Relaxed structures from a DFT study of Ga on Si's site at the C core of the basal 90° Shockley partial in SiC (P63mc)

They can include metastable forms and reference structures, such as a clean host or a free molecule. Learned potentials proposed many of the starting structures, and made any amorphous part.

The defect in the dipole's cell (C448GaSi447, net moment 1 μB), relaxed in r2SCAN:
896
Lattice="19.5527 -20.1928 -1.5565 17.7566 20.1928 1.5522 0 0 12.3107" pbc="T T T"
C 8.89 -5.505 -0.064
C 17.571 -17.965 -0.013
Si 19.368 -17.341 -0.009
C 19.452 -15.449 -0.01
Si 15.94 -14.793 -0.011
Si 21.246 -14.825 -0.01
C 15.969 -12.904 -0.011
C 21.283 -12.921 -0.012
Si 14.207 -12.273 -0.011
Si 19.514 -12.288 -0.011
Si 24.853 -12.307 -0.02
C 14.204 -10.401 -0.013
C 19.52 -10.395 -0.011
C 24.863 -10.392 -0.014
Si 12.429 -9.788 -0.014
Si 17.743 -9.765 -0.011
Si 23.084 -9.755 -0.011
Si 28.433 -9.762 -0.015
C 12.412 -7.917 -0.02
C 17.721 -7.873 -0.011
C 23.075 -7.842 -0.009
C 28.442 -7.829 -0.009
Si 8.883 -7.351 -0.036
Si 14.171 -7.282 -0.013
Si 19.49 -7.241 -0.009
Si 24.858 -7.201 -0.008
Si 30.234 -7.209 -0.017
C 14.131 -5.407 -0.01
C 19.437 -5.351 -0.008
C 24.829 -5.285 -0.003
C 30.26 -5.288 -0.021
Si 10.645 -4.887 -0.02
Si 5.409 -4.81 -0.021
Si 15.875 -4.748 -0.007
Si 21.201 -4.708 -0.009
Si 32.081 -4.693 -0.011
Si 26.618 -4.624 0.029
C 10.656 -3.06 -0.012
C 5.49 -2.926 -0.018
C 15.778 -2.858 0
C 21.089 -2.811 -0.011
C 32.16 -2.784 -0.016
Si 13.99 -2.254 0.002
Si 3.79 -2.236 0.012
Si 19.266 -2.199 -0.006
Si 24.647 -2.123 0.012
Si 30.375 -2.115 -0.028
C 13.794 -0.369 0.025
C 19.062 -0.313 -0.003
C 36 -0.304 -0.005
C 26.566 -2.684 0.087
C 4.051 -0.346 0.073
Si 5.937 0.248 0.129
Si 11.998 0.23 0.066
Si 27.182 0.545 0.355
Si 9.414 0.202 1.181
C 9.036 2.054 1.316
C 8.073 -3.026 1.359
Si 25.069 0.537 1.417
C 20.221 -17.981 1.534
Si 22.035 -17.364 1.537
C 22.117 -15.466 1.53
C 16.804 -15.432 1.528
Si 23.925 -14.854 1.524
Si 18.586 -14.807 1.528
C 13.325 -12.882 1.528
C 18.622 -12.912 1.527
C 23.954 -12.935 1.523
Si 16.858 -12.28 1.527
Si 22.182 -12.297 1.526
C 11.549 -10.411 1.526
C 16.86 -10.398 1.527
C 22.19 -10.393 1.527
C 27.54 -10.403 1.523
Si 9.773 -9.805 1.523
Si 15.085 -9.775 1.527
Si 20.409 -9.762 1.528
Si 25.761 -9.755 1.526
C 9.765 -7.944 1.51
C 15.063 -7.893 1.525
C 20.391 -7.861 1.53
C 25.761 -7.829 1.53
Si 11.529 -7.323 1.525
Si 16.824 -7.256 1.528
Si 22.167 -7.226 1.53
Si 27.549 -7.191 1.534
C 6.257 -5.456 1.515
C 11.51 -5.465 1.528
C 16.774 -5.371 1.531
C 22.119 -5.329 1.531
C 27.556 -5.267 1.546
Si 8.03 -4.872 1.456
Si 13.242 -4.786 1.528
Si 18.527 -4.726 1.532
Si 23.892 -4.679 1.533
Si 29.383 -4.661 1.533
C 2.884 -2.874 1.54
C 13.171 -2.899 1.54
C 18.416 -2.833 1.534
C 23.779 -2.781 1.535
C 29.452 -2.759 1.533
Si 6.375 -2.351 1.527
Si 11.398 -2.31 1.523
Si 16.611 -2.216 1.541
Si 21.939 -2.177 1.532
Si 33.114 -2.177 1.528
C 21.7 -0.293 1.53
C 33.349 -0.282 1.506
Si 19.895 0.33 1.539
Si 35.159 0.338 1.527
Si 29.928 0.402 1.519
C 3.328 2.194 1.543
C 14.389 2.177 1.55
C 19.729 2.221 1.542
Si 10.755 2.745 1.498
Si 16.154 2.821 1.546
Si 21.468 2.868 1.54
Si 31.859 2.899 1.543
C 5.249 4.697 1.538
C 10.687 4.658 1.533
C 16.07 4.712 1.542
C 21.398 4.75 1.545
C 31.92 4.781 1.543
Si 7.063 5.32 1.521
Si 12.464 5.311 1.54
Si 17.837 5.356 1.542
Si 28.426 5.462 1.547
C 7.071 7.249 1.518
C 12.446 7.227 1.54
C 17.8 7.251 1.543
C 23.12 7.283 1.546
C 28.426 7.323 1.542
Si 10.655 7.856 1.539
Si 16.012 7.869 1.543
Si 21.341 7.889 1.544
Si 26.651 7.919 1.547
C 10.66 9.778 1.54
C 16.007 9.765 1.544
C 21.329 9.765 1.542
C 26.644 9.776 1.538
Si 14.228 10.4 1.544
Si 19.557 10.397 1.543
Si 24.867 10.385 1.539
C 14.251 12.31 1.547
C 19.572 12.287 1.544
C 24.866 12.25 1.534
Si 16.04 12.929 1.547
Si 21.347 12.9 1.542
C 16.094 14.824 1.549
C 21.389 14.78 1.543
Si 17.892 15.45 1.549
Si 27.658 -2.103 1.601
C 11.163 -0.428 1.584
C 1.335 -0.319 1.551
C 16.398 -0.332 1.558
Si 3.148 0.304 1.569
Si 14.571 0.285 1.582
C 30.082 2.29 1.556
C 24.916 2.384 1.551
Si 5.17 2.788 1.555
Si 26.663 2.998 1.598
C 26.666 4.847 1.572
Si 23.146 5.407 1.55
C 18 17.346 1.555
Si 16.254 17.993 1.553
C 28.154 -0.241 1.719
C 6.744 -0.519 1.763
C 8.284 -0.521 2.468
Si 8.809 -2.346 2.903
Ga 7.933 2.723 2.941
Si 8.883 -7.338 3.044
C 8.879 -5.481 3.018
Si 10.617 -4.828 3.048
Si 24.683 -2.126 3.044
C 24.412 -0.239 3.002
C 30.799 -0.25 3.017
C 7.957 4.759 3.036
C 17.567 -17.964 3.067
Si 19.364 -17.34 3.071
C 19.449 -15.448 3.068
Si 15.95 -14.78 3.068
Si 21.243 -14.824 3.067
C 15.976 -12.897 3.067
C 21.281 -12.92 3.065
Si 14.209 -12.275 3.068
Si 19.513 -12.288 3.067
Si 24.856 -12.308 3.061
C 14.207 -10.404 3.066
C 19.519 -10.395 3.067
C 24.864 -10.393 3.065
Si 12.432 -9.793 3.064
Si 17.742 -9.766 3.067
Si 23.084 -9.756 3.066
Si 28.433 -9.761 3.065
C 12.419 -7.927 3.059
C 17.72 -7.874 3.068
C 23.075 -7.843 3.068
C 28.442 -7.828 3.074
Si 14.173 -7.283 3.063
Si 19.489 -7.242 3.069
Si 24.858 -7.202 3.069
Si 30.235 -7.209 3.076
C 14.134 -5.407 3.063
C 19.436 -5.352 3.071
C 24.832 -5.288 3.069
C 30.261 -5.288 3.084
Si 5.41 -4.814 3.064
Si 15.874 -4.746 3.07
Si 21.199 -4.709 3.07
Si 32.087 -4.7 3.075
Si 26.621 -4.626 3.074
C 5.494 -2.94 3.073
C 10.577 -2.937 3.054
C 15.773 -2.854 3.077
C 21.084 -2.815 3.071
C 32.177 -2.8 3.079
C 26.573 -2.688 3.075
Si 3.78 -2.25 3.081
Si 13.979 -2.247 3.084
Si 19.264 -2.2 3.074
Si 30.407 -2.12 3.071
C 3.956 -0.363 3.112
C 13.703 -0.368 3.138
C 19.054 -0.315 3.073
C 35.993 -0.303 3.076
Si 5.748 0.246 3.149
Si 0.501 0.322 3.094
Si 17.249 0.312 3.086
Si 22.55 0.362 3.05
Si 32.559 0.367 3.056
C 5.953 2.098 3.076
C 11.664 2.118 3.084
C 17.075 2.204 3.082
C 22.357 2.247 3.081
C 32.704 2.257 3.078
C 27.526 2.376 3.145
Si 13.447 2.78 3.089
Si 18.825 2.844 3.079
Si 24.07 2.934 3.101
Si 34.485 2.873 3.078
Si 29.278 3.002 3.09
C 13.378 4.68 3.081
C 18.743 4.73 3.081
C 24.032 4.801 3.099
C 29.299 4.85 3.082
Si 9.748 5.292 3.068
Si 15.154 5.333 3.082
Si 20.499 5.376 3.082
Si 25.782 5.449 3.105
Si 31.071 5.439 3.082
C 9.769 7.228 3.076
C 15.123 7.238 3.082
C 20.464 7.263 3.082
C 25.77 7.311 3.09
Si 7.978 7.86 3.07
Si 13.331 7.857 3.082
Si 18.682 7.879 3.081
Si 23.993 7.906 3.085
Si 29.311 7.922 3.082
C 13.332 9.768 3.083
C 18.672 9.765 3.082
C 23.983 9.77 3.079
Si 11.553 10.418 3.082
Si 16.898 10.399 3.083
Si 22.211 10.392 3.081
C 11.569 12.346 3.085
C 16.918 12.297 3.085
C 22.217 12.27 3.08
Si 13.366 12.949 3.084
Si 18.699 12.918 3.084
Si 23.991 12.871 3.073
C 18.752 14.807 3.087
C 13.41 14.852 3.086
Si 20.539 15.428 3.084
Si 15.222 15.466 3.088
C 15.323 17.366 3.089
Si 18.909 17.979 3.095
Si 11.815 0.221 3.183
Si 27.864 0.57 3.43
Si 8.352 0.237 4.3
C 8.058 -3.009 4.492
Si 29.981 0.542 4.488
C 20.217 -17.978 4.612
Si 22.028 -17.36 4.615
C 22.115 -15.463 4.606
C 16.802 -15.434 4.607
Si 23.923 -14.852 4.595
Si 18.585 -14.808 4.608
C 13.322 -12.889 4.607
C 18.622 -12.912 4.606
C 23.951 -12.936 4.599
Si 16.858 -12.28 4.607
Si 22.18 -12.297 4.603
C 11.55 -10.41 4.603
C 16.859 -10.397 4.607
C 22.19 -10.393 4.605
C 27.54 -10.403 4.602
Si 9.773 -9.806 4.598
Si 15.085 -9.773 4.605
Si 20.41 -9.761 4.606
Si 25.761 -9.755 4.604
C 9.766 -7.946 4.583
C 15.062 -7.891 4.604
C 20.393 -7.859 4.607
C 25.76 -7.828 4.608
Si 11.528 -7.321 4.588
Si 16.824 -7.255 4.606
Si 22.17 -7.224 4.607
Si 27.544 -7.183 4.613
C 6.257 -5.463 4.596
C 11.508 -5.46 4.58
C 16.773 -5.371 4.609
C 22.126 -5.324 4.609
C 27.534 -5.244 4.625
Si 8.021 -4.865 4.554
Si 13.248 -4.797 4.602
Si 18.526 -4.726 4.61
Si 23.903 -4.672 4.607
Si 29.338 -4.611 4.609
C 2.886 -2.869 4.623
C 13.184 -2.919 4.612
C 18.414 -2.834 4.613
C 23.813 -2.765 4.6
C 29.335 -2.632 4.606
Si 11.415 -2.364 4.626
Si 6.38 -2.29 4.607
Si 16.611 -2.217 4.616
Si 21.951 -2.176 4.604
Si 33.126 -2.177 4.61
C 1.349 -0.319 4.644
C 16.41 -0.331 4.623
C 21.704 -0.293 4.583
C 33.352 -0.283 4.607
Si 14.594 0.287 4.639
Si 19.894 0.329 4.604
Si 35.157 0.339 4.618
Si 25.117 0.393 4.595
C 8.847 2.05 4.574
C 3.341 2.189 4.646
C 14.402 2.18 4.622
C 19.725 2.22 4.617
C 24.959 2.286 4.63
C 30.136 2.388 4.621
Si 10.668 2.672 4.604
Si 5.185 2.774 4.623
Si 16.16 2.824 4.62
Si 21.462 2.868 4.617
Si 31.892 2.94 4.619
C 10.655 4.621 4.61
C 5.255 4.689 4.617
C 16.074 4.714 4.619
C 21.396 4.751 4.621
C 26.663 4.834 4.647
C 31.938 4.808 4.619
Si 7.07 5.309 4.583
Si 12.445 5.291 4.616
Si 17.839 5.357 4.62
Si 23.14 5.419 4.626
Si 28.426 5.451 4.63
C 7.074 7.242 4.615
C 12.438 7.217 4.619
C 17.801 7.252 4.62
C 23.116 7.29 4.624
C 28.426 7.316 4.623
Si 10.654 7.858 4.614
Si 16.013 7.869 4.62
Si 21.339 7.892 4.621
Si 26.651 7.918 4.625
C 10.659 9.779 4.621
C 16.007 9.765 4.621
C 21.328 9.767 4.62
C 26.644 9.774 4.615
Si 14.229 10.403 4.621
Si 19.556 10.397 4.621
Si 24.868 10.387 4.616
C 14.251 12.312 4.623
C 19.571 12.286 4.622
C 24.867 12.255 4.611
Si 16.04 12.929 4.623
Si 21.346 12.9 4.62
C 16.094 14.825 4.626
C 21.388 14.779 4.621
Si 17.891 15.45 4.626
C 17.999 17.348 4.633
Si 16.251 17.994 4.63
Si 27.385 -2.074 4.668
C 6.597 -0.4 4.685
Si 3.173 0.299 4.668
Si 26.667 2.979 4.672
C 11.026 -0.539 4.837
C 26.896 -0.234 4.782
C 9.481 -0.572 5.517
Si 8.976 -2.39 5.968
C 17.571 -17.964 6.144
Si 19.366 -17.341 6.149
C 19.451 -15.448 6.147
Si 15.94 -14.792 6.145
Si 21.245 -14.824 6.145
C 15.969 -12.904 6.144
C 21.282 -12.92 6.144
Si 14.207 -12.272 6.144
Si 19.513 -12.288 6.144
Si 24.854 -12.313 6.137
C 14.204 -10.401 6.143
C 19.52 -10.395 6.144
C 24.865 -10.397 6.142
Si 12.429 -9.788 6.141
Si 17.743 -9.765 6.144
Si 23.085 -9.758 6.144
Si 28.433 -9.762 6.141
C 12.412 -7.917 6.136
C 17.721 -7.872 6.145
C 23.076 -7.844 6.146
C 28.443 -7.829 6.147
Si 8.883 -7.351 6.119
Si 14.171 -7.281 6.143
Si 19.49 -7.241 6.146
Si 24.858 -7.202 6.147
Si 30.235 -7.209 6.139
C 8.89 -5.506 6.091
C 14.131 -5.406 6.146
C 19.437 -5.351 6.147
C 30.26 -5.287 6.135
Si 10.645 -4.889 6.135
Si 5.41 -4.809 6.133
Si 15.874 -4.748 6.148
Si 21.201 -4.708 6.147
Si 32.081 -4.693 6.144
C 10.656 -3.062 6.146
C 5.49 -2.926 6.135
C 21.089 -2.811 6.144
C 32.16 -2.784 6.14
Si 19.266 -2.198 6.15
Si 30.375 -2.115 6.127
C 24.253 -0.26 6.106
C 30.639 -0.22 6.082
Si 22.494 0.356 6.132
Si 32.501 0.374 6.127
C 11.702 2.122 6.146
Si 7.969 2.715 6.084
C 7.958 4.648 6.127
Si 9.758 5.28 6.141
Si 7.976 7.866 6.149
C 24.83 -5.286 6.152
Si 26.618 -4.624 6.185
C 15.776 -2.857 6.155
C 26.566 -2.684 6.242
Si 13.988 -2.253 6.157
Si 3.79 -2.236 6.165
Si 24.647 -2.123 6.167
C 13.788 -0.367 6.182
C 4.05 -0.346 6.226
C 19.061 -0.313 6.153
C 36 -0.304 6.152
Si 11.99 0.231 6.226
Si 0.495 0.324 6.17
Si 17.242 0.312 6.165
C 6.097 2.142 6.182
C 17.073 2.204 6.162
C 22.35 2.247 6.152
C 32.694 2.257 6.156
C 27.515 2.356 6.223
Si 13.466 2.793 6.155
Si 18.825 2.842 6.158
Si 24.066 2.937 6.152
Si 34.481 2.871 6.159
Si 29.269 2.955 6.176
C 13.385 4.688 6.156
C 18.743 4.729 6.159
C 24.03 4.802 6.159
C 29.293 4.822 6.168
Si 15.158 5.337 6.156
Si 20.5 5.375 6.16
Si 25.782 5.447 6.179
Si 31.064 5.429 6.16
C 9.759 7.215 6.152
C 15.126 7.24 6.158
C 20.464 7.262 6.16
C 25.77 7.31 6.166
Si 13.333 7.857 6.156
Si 18.682 7.879 6.16
Si 23.993 7.906 6.162
Si 29.311 7.923 6.159
C 13.334 9.766 6.159
C 18.672 9.765 6.16
C 23.984 9.77 6.156
Si 11.555 10.414 6.16
Si 16.898 10.398 6.16
Si 22.211 10.392 6.158
C 11.575 12.334 6.164
C 16.918 12.298 6.162
C 22.217 12.269 6.158
Si 13.369 12.946 6.164
Si 18.699 12.919 6.162
Si 23.991 12.868 6.152
C 13.416 14.849 6.167
C 18.752 14.808 6.164
Si 20.539 15.43 6.164
Si 15.225 15.465 6.166
C 15.33 17.364 6.17
Si 18.911 17.979 6.176
Si 5.935 0.248 6.272
Si 27.182 0.545 6.51
Si 9.404 0.204 7.354
C 8.071 -3.031 7.516
Si 8.029 -4.876 7.611
Si 25.069 0.537 7.572
C 8.969 2.096 7.58
C 20.226 -17.979 7.689
C 22.118 -15.465 7.686
C 16.803 -15.431 7.683
Si 23.923 -14.854 7.679
Si 18.585 -14.806 7.683
C 13.325 -12.882 7.683
C 18.621 -12.911 7.683
C 23.953 -12.939 7.678
Si 16.857 -12.28 7.682
Si 22.18 -12.297 7.682
C 11.549 -10.411 7.681
C 16.859 -10.397 7.682
C 22.191 -10.394 7.683
C 27.54 -10.407 7.679
Si 9.772 -9.805 7.678
Si 15.085 -9.775 7.682
Si 20.409 -9.763 7.684
Si 25.761 -9.758 7.681
C 9.765 -7.944 7.665
C 15.063 -7.893 7.68
C 20.392 -7.861 7.685
C 25.762 -7.831 7.685
Si 11.53 -7.324 7.681
Si 16.824 -7.256 7.684
Si 22.167 -7.228 7.685
Si 27.549 -7.191 7.69
C 6.256 -5.457 7.67
C 11.51 -5.467 7.684
C 16.774 -5.371 7.686
C 22.12 -5.33 7.687
C 27.556 -5.267 7.701
Si 13.241 -4.786 7.684
Si 18.527 -4.726 7.687
Si 23.892 -4.679 7.689
Si 29.383 -4.661 7.688
C 2.886 -2.871 7.697
C 13.169 -2.897 7.696
C 18.416 -2.833 7.689
C 23.779 -2.781 7.69
C 29.451 -2.759 7.688
Si 6.373 -2.356 7.679
Si 11.395 -2.31 7.679
Si 16.611 -2.216 7.696
Si 21.94 -2.177 7.688
Si 33.114 -2.177 7.684
C 11.158 -0.423 7.747
C 1.339 -0.317 7.707
C 16.398 -0.331 7.713
C 21.701 -0.293 7.685
C 33.348 -0.281 7.661
Si 3.153 0.304 7.723
Si 14.572 0.285 7.737
Si 19.895 0.329 7.694
Si 35.159 0.339 7.684
Si 29.928 0.402 7.674
C 3.348 2.195 7.707
C 14.391 2.178 7.705
C 19.73 2.221 7.696
C 30.082 2.29 7.712
C 24.916 2.384 7.707
Si 5.186 2.795 7.696
Si 10.754 2.754 7.67
Si 16.156 2.822 7.701
Si 21.469 2.868 7.695
Si 31.859 2.899 7.699
C 5.248 4.698 7.692
C 10.69 4.66 7.687
C 16.071 4.713 7.698
C 21.398 4.75 7.7
C 26.666 4.847 7.727
C 31.919 4.781 7.698
Si 7.06 5.304 7.662
Si 12.468 5.313 7.694
Si 17.838 5.356 7.698
Si 23.146 5.407 7.705
Si 28.426 5.462 7.703
C 7.077 7.232 7.684
C 12.445 7.227 7.696
C 17.8 7.251 7.698
C 23.12 7.283 7.701
C 28.426 7.323 7.697
Si 10.653 7.851 7.692
Si 16.012 7.869 7.698
Si 21.341 7.889 7.699
Si 26.651 7.919 7.702
C 10.659 9.774 7.698
C 16.008 9.765 7.699
C 21.329 9.765 7.697
C 26.644 9.776 7.693
Si 14.229 10.4 7.699
Si 19.558 10.397 7.698
Si 24.867 10.385 7.695
C 24.866 12.25 7.69
C 14.251 12.309 7.702
C 19.572 12.287 7.7
Si 16.04 12.929 7.702
Si 21.348 12.9 7.697
C 16.094 14.824 7.705
C 21.389 14.78 7.698
Si 17.892 15.449 7.705
C 18 17.346 7.712
Si 16.254 17.993 7.709
Si 27.658 -2.103 7.757
Si 26.663 2.998 7.753
C 6.744 -0.524 7.913
C 28.154 -0.241 7.874
C 8.276 -0.53 8.625
Si 8.807 -2.357 9.059
Si 7.947 2.716 9.123
C 17.567 -17.964 9.221
Si 19.363 -17.34 9.224
C 19.449 -15.447 9.223
Si 15.95 -14.78 9.223
Si 21.243 -14.823 9.223
C 15.976 -12.897 9.223
C 21.28 -12.919 9.22
Si 14.209 -12.275 9.223
Si 19.512 -12.288 9.222
Si 24.856 -12.316 9.215
C 14.206 -10.404 9.222
C 19.52 -10.395 9.223
C 24.867 -10.399 9.22
Si 12.432 -9.793 9.219
Si 17.742 -9.766 9.222
Si 23.086 -9.759 9.222
Si 28.433 -9.762 9.22
C 12.419 -7.928 9.214
C 17.72 -7.874 9.223
C 23.076 -7.845 9.223
C 28.442 -7.829 9.229
Si 8.883 -7.339 9.2
Si 14.173 -7.283 9.218
Si 19.489 -7.242 9.224
Si 24.859 -7.203 9.224
Si 30.235 -7.209 9.231
C 8.879 -5.482 9.174
C 14.134 -5.408 9.218
C 19.436 -5.352 9.226
C 24.832 -5.288 9.224
C 30.261 -5.288 9.239
Si 5.41 -4.816 9.22
Si 10.617 -4.831 9.203
Si 15.874 -4.746 9.225
Si 21.199 -4.71 9.225
Si 32.087 -4.7 9.23
Si 26.621 -4.626 9.23
C 5.495 -2.941 9.228
C 10.575 -2.939 9.21
C 15.774 -2.854 9.232
C 21.084 -2.815 9.226
C 32.177 -2.8 9.235
C 26.572 -2.688 9.231
Si 3.785 -2.246 9.236
Si 13.98 -2.247 9.239
Si 19.265 -2.2 9.229
Si 24.683 -2.126 9.2
Si 30.407 -2.12 9.226
C 19.055 -0.315 9.228
C 35.995 -0.302 9.232
C 24.412 -0.239 9.158
C 30.798 -0.25 9.173
Si 0.504 0.323 9.25
Si 17.25 0.312 9.24
Si 22.55 0.362 9.205
Si 32.559 0.368 9.211
C 6.066 2.131 9.223
C 11.669 2.119 9.241
C 17.079 2.204 9.236
C 22.357 2.248 9.236
C 32.703 2.257 9.233
Si 2.489 2.83 9.249
Si 13.456 2.781 9.244
Si 18.828 2.845 9.233
Si 34.483 2.874 9.233
Si 29.278 3.002 9.245
C 7.954 4.642 9.183
C 13.38 4.681 9.236
C 18.744 4.731 9.236
C 29.299 4.85 9.237
Si 9.759 5.274 9.221
Si 15.157 5.334 9.237
Si 20.5 5.376 9.237
Si 31.071 5.439 9.237
C 9.759 7.208 9.231
C 15.123 7.239 9.237
C 20.465 7.263 9.237
C 25.77 7.311 9.245
Si 7.978 7.859 9.226
Si 13.332 7.858 9.237
Si 18.683 7.879 9.237
Si 23.994 7.906 9.24
Si 29.311 7.922 9.237
C 13.333 9.767 9.239
C 18.673 9.765 9.237
C 23.983 9.77 9.234
Si 11.553 10.416 9.237
Si 16.898 10.399 9.238
Si 22.211 10.392 9.236
C 11.569 12.344 9.241
C 16.919 12.298 9.24
C 22.217 12.27 9.235
Si 13.367 12.949 9.24
Si 18.7 12.918 9.239
Si 23.99 12.87 9.228
C 18.753 14.808 9.242
C 13.41 14.852 9.241
Si 20.54 15.429 9.24
Si 15.222 15.466 9.243
C 15.323 17.366 9.245
C 13.706 -0.367 9.294
C 3.97 -0.35 9.266
Si 5.769 0.242 9.302
Si 11.823 0.219 9.34
C 27.526 2.376 9.3
Si 24.07 2.934 9.256
C 24.032 4.801 9.254
Si 25.782 5.449 9.261
Si 18.911 17.98 9.25
Si 27.864 0.57 9.585
Si 8.344 0.214 10.445
C 8.056 -3.013 10.648
Si 29.98 0.543 10.643
C 8.796 2.078 10.643
C 9.766 -7.946 10.739
Si 11.528 -7.322 10.744
C 11.509 -5.46 10.736
Si 8.02 -4.868 10.71
C 21.704 -0.293 10.739
C 20.218 -17.978 10.76
Si 22.029 -17.36 10.765
C 22.116 -15.464 10.759
C 16.802 -15.434 10.762
Si 23.923 -14.853 10.758
Si 18.585 -14.808 10.763
C 13.322 -12.889 10.762
C 18.622 -12.912 10.762
C 23.951 -12.937 10.753
Si 16.858 -12.28 10.762
Si 22.18 -12.297 10.758
C 11.55 -10.411 10.758
C 16.859 -10.397 10.762
C 22.19 -10.393 10.76
C 27.54 -10.404 10.754
Si 9.773 -9.806 10.753
Si 15.085 -9.773 10.76
Si 20.41 -9.762 10.761
Si 25.761 -9.755 10.759
C 15.063 -7.891 10.759
C 20.393 -7.859 10.762
C 25.76 -7.828 10.763
Si 16.824 -7.256 10.761
Si 22.17 -7.224 10.763
Si 27.544 -7.183 10.768
C 6.256 -5.464 10.752
C 16.773 -5.371 10.764
C 22.126 -5.324 10.764
C 27.534 -5.244 10.78
Si 13.249 -4.798 10.758
Si 18.526 -4.727 10.765
Si 23.903 -4.672 10.762
Si 29.338 -4.611 10.765
C 2.889 -2.865 10.777
C 13.186 -2.921 10.767
C 18.415 -2.834 10.768
C 23.813 -2.765 10.755
C 29.335 -2.632 10.761
Si 11.418 -2.365 10.779
Si 6.378 -2.296 10.764
Si 16.613 -2.217 10.771
Si 21.951 -2.176 10.759
Si 33.126 -2.177 10.765
Si 27.385 -2.074 10.824
C 6.595 -0.403 10.845
C 1.354 -0.317 10.797
C 16.413 -0.332 10.778
C 33.352 -0.283 10.762
Si 3.181 0.299 10.825
Si 14.6 0.287 10.794
Si 19.894 0.329 10.759
Si 35.157 0.339 10.772
Si 25.117 0.393 10.75
C 3.363 2.189 10.791
C 14.411 2.18 10.774
C 19.725 2.22 10.772
C 24.959 2.286 10.786
C 30.135 2.388 10.777
Si 10.686 2.679 10.755
Si 5.207 2.78 10.789
Si 16.166 2.825 10.774
Si 21.463 2.868 10.772
Si 31.891 2.94 10.774
Si 26.667 2.979 10.827
C 10.657 4.618 10.767
C 5.256 4.687 10.773
C 16.076 4.715 10.775
C 21.396 4.751 10.776
C 26.663 4.834 10.802
C 31.938 4.808 10.775
Si 7.068 5.288 10.75
Si 12.451 5.292 10.773
Si 17.84 5.357 10.775
Si 23.14 5.419 10.782
Si 28.426 5.451 10.786
C 7.08 7.222 10.76
C 12.436 7.215 10.773
C 17.801 7.252 10.776
C 23.116 7.29 10.779
C 28.426 7.316 10.778
Si 10.651 7.851 10.772
Si 16.013 7.87 10.775
Si 21.339 7.892 10.777
Si 26.651 7.917 10.781
C 10.659 9.774 10.774
C 16.008 9.766 10.776
C 21.328 9.767 10.775
C 26.644 9.774 10.771
Si 14.229 10.403 10.776
Si 19.557 10.397 10.776
Si 24.868 10.387 10.772
C 14.251 12.312 10.778
C 19.571 12.287 10.777
C 24.867 12.254 10.767
Si 16.041 12.93 10.779
Si 21.346 12.899 10.775
C 16.094 14.825 10.781
C 21.388 14.779 10.777
Si 17.892 15.451 10.782
C 18 17.35 10.788
Si 16.252 17.994 10.786
C 26.896 -0.234 10.937
C 11.034 -0.539 10.985
C 9.49 -0.57 11.651
Si 8.977 -2.387 12.118
C 30.639 -0.22 12.237
Si 7.972 2.709 12.248
C 24.253 -0.26 12.261
Si 0.496 0.324 12.323
Si 17.243 0.311 12.321
Si 22.494 0.356 12.288
Si 32.501 0.374 12.282
C 6.099 2.14 12.343
C 11.719 2.12 12.286
C 17.073 2.204 12.317
C 22.35 2.247 12.308
C 32.694 2.257 12.311
Si 13.476 2.793 12.303
Si 18.826 2.842 12.314
Si 24.066 2.937 12.308
Si 34.481 2.871 12.314
Si 29.269 2.954 12.331
C 7.96 4.643 12.287
C 13.387 4.689 12.311
C 18.744 4.729 12.315
C 24.03 4.802 12.314
C 29.293 4.822 12.323
Si 9.757 5.277 12.306
Si 15.16 5.338 12.312
Si 20.5 5.375 12.316
Si 25.782 5.447 12.334
Si 31.064 5.429 12.315
C 9.759 7.213 12.309
C 15.126 7.241 12.313
C 20.465 7.262 12.316
C 25.77 7.31 12.321
Si 7.976 7.865 12.302
Si 13.333 7.857 12.312
Si 18.682 7.879 12.315
Si 23.993 7.906 12.318
Si 29.311 7.923 12.315
C 13.334 9.766 12.313
C 18.672 9.765 12.315
C 23.984 9.77 12.312
Si 11.555 10.414 12.314
Si 16.898 10.399 12.316
Si 22.211 10.391 12.313
C 11.575 12.334 12.317
C 16.918 12.298 12.317
C 22.217 12.269 12.313
Si 13.369 12.947 12.319
Si 18.7 12.919 12.317
Si 23.991 12.867 12.308
C 13.416 14.849 12.322
C 18.752 14.809 12.319
Si 20.54 15.431 12.319
Si 15.225 15.465 12.321
C 15.33 17.365 12.325
Si 18.913 17.981 12.331
C 27.515 2.356 12.378
